Relaxed point defects in MgHgTe2 (R3m)

Each is one defect in a periodic cell, named by the atoms that it adds and removes. Nearby atoms may have rearranged, and its site needn't be the most stable one. Unless it was free, the lattice is the bulk crystal's, which may come from another functional.

One Mg vacancy (Hg16Mg15Te32), relaxed in r2SCAN+rVV10:
63
Lattice="9.197 -5.3099 -7.4349 0 10.6197 -7.4349 18.3939 10.6197 -7.4349" pbc="T T T"
Te 22.997 13.277 -17.717
Te 16.045 9.264 -17.624
Te 20.656 9.357 -17.639
Te 18.431 13.21 -17.639
Mg 22.989 13.272 -14.911
Mg 13.764 5.261 -14.814
Mg 18.473 5.353 -14.779
Mg 11.438 9.29 -14.814
Mg 16.108 9.3 -14.818
Mg 20.712 9.286 -14.832
Mg 13.873 13.321 -14.779
Mg 18.398 13.294 -14.832
Te 13.787 7.96 -14.084
Te 23.046 7.956 -14.11
Te 18.413 15.98 -14.11
Te 20.701 11.952 -13.968
Te 18.413 8.018 -13.885
Te 16.15 11.937 -13.885
Hg 11.673 4.027 -11.432
Hg 9.324 8.096 -11.432
Hg 22.842 7.74 -11.321
Hg 13.642 7.876 -11.251
Hg 18.124 15.912 -11.321
Hg 16.114 3.789 -11.237
Hg 20.657 4.046 -11.186
Hg 11.338 12.061 -11.237
Hg 13.833 15.866 -11.186
Hg 18.161 8.053 -11.042
Hg 16.055 11.701 -11.042
Hg 7.014 4.05 -10.573
Te 15.944 6.484 -10.352
Te 13.587 10.566 -10.352
Te 9.326 2.604 -10.293
Te 6.918 6.774 -10.293
Te 11.363 -1.217 -10.212
Te 13.792 2.629 -10.157
Te 11.393 6.578 -10.195
Te 20.56 6.658 -10.172
Te 4.628 10.449 -10.212
Te 9.172 10.629 -10.157
Te 16.046 14.476 -10.172
Te 17.976 10.379 -9.429
Mg 16.151 6.727 -7.616
Mg 13.901 10.624 -7.616
Mg 9.221 2.651 -7.486
Mg 6.906 6.66 -7.486
Mg 7.034 -1.3 -7.353
Mg 2.391 6.741 -7.353
Mg 11.533 6.658 -7.407
Te 16.491 9.521 -7.203
Te 9.231 -2.805 -6.709
Te 2.186 9.397 -6.709
Te 6.907 1.372 -6.574
Te 11.527 1.373 -6.615
Te 4.641 5.295 -6.574
Te 9.207 5.316 -6.627
Te 13.888 5.398 -6.584
Te 6.952 9.296 -6.615
Te 11.619 9.328 -6.584
Hg 2.86 1.651 -3.772
Hg 9.107 5.258 -3.807
Hg 6.875 1.289 -3.73
Hg 4.554 5.31 -3.73

One Hg vacancy (Hg15Mg16Te32), relaxed in r2SCAN+rVV10:
63
Lattice="9.197 -5.3099 -7.4349 0 10.6197 -7.4349 18.3939 10.6197 -7.4349" pbc="T T T"
Hg 23.459 10.941 -18.789
Hg 25.257 14.577 -18.586
Te 20.79 17.292 -17.663
Te 22.894 13.343 -17.605
Mg 18.394 13.344 -15.01
Mg 13.804 5.325 -14.869
Mg 22.984 5.325 -14.869
Mg 16.299 9.233 -14.937
Mg 20.489 9.233 -14.937
Mg 9.197 5.29 -14.845
Mg 11.496 9.343 -14.836
Mg 13.763 13.172 -14.8
Te 13.868 8.031 -14.151
Te 22.92 8.031 -14.151
Te 16.147 11.912 -14.092
Te 20.641 11.912 -14.092
Te 18.394 15.96 -14.046
Te 18.394 7.826 -13.834
Hg 13.329 0.321 -11.354
Hg 13.758 8.098 -11.322
Hg 23.03 8.098 -11.322
Hg 16.082 11.852 -11.288
Hg 20.706 11.852 -11.288
Hg 11.53 3.957 -11.151
Hg 16.358 4.031 -11.159
Hg 20.43 4.031 -11.159
Hg 9.197 7.708 -11.23
Hg 18.394 15.932 -11.199
Hg 18.394 7.914 -10.984
Hg 7.099 12.013 -11.04
Hg 11.295 12.013 -11.04
Te 18.394 2.389 -10.324
Te 7.791 14.656 -10.277
Te 10.603 14.656 -10.277
Te 9.197 2.648 -10.231
Te 13.893 2.723 -10.17
Te 6.815 6.626 -10.239
Te 11.579 6.626 -10.239
Te 15.998 6.672 -10.228
Te 9.197 10.369 -10.169
Te 18.394 10.632 -10.207
Te 13.713 10.721 -10.248
Te 16.113 14.532 -10.22
Mg 6.898 -1.277 -7.402
Mg 4.631 2.552 -7.365
Mg 9.197 2.778 -7.418
Mg 2.328 6.644 -7.448
Mg 7.009 6.611 -7.415
Mg 11.385 6.611 -7.415
Mg 16.066 6.644 -7.448
Mg 9.197 10.532 -7.388
Te 9.197 -2.666 -6.615
Te 4.633 5.268 -6.622
Te 13.761 5.268 -6.622
Te 2.318 9.293 -6.573
Te 6.859 9.271 -6.561
Te 11.535 9.271 -6.561
Te 16.076 9.293 -6.573
Te 6.957 1.34 -6.502
Te 11.437 1.34 -6.502
Te 9.197 5.327 -6.455
Te 4.681 0.101 -2.813
Te 2.281 3.912 -2.785
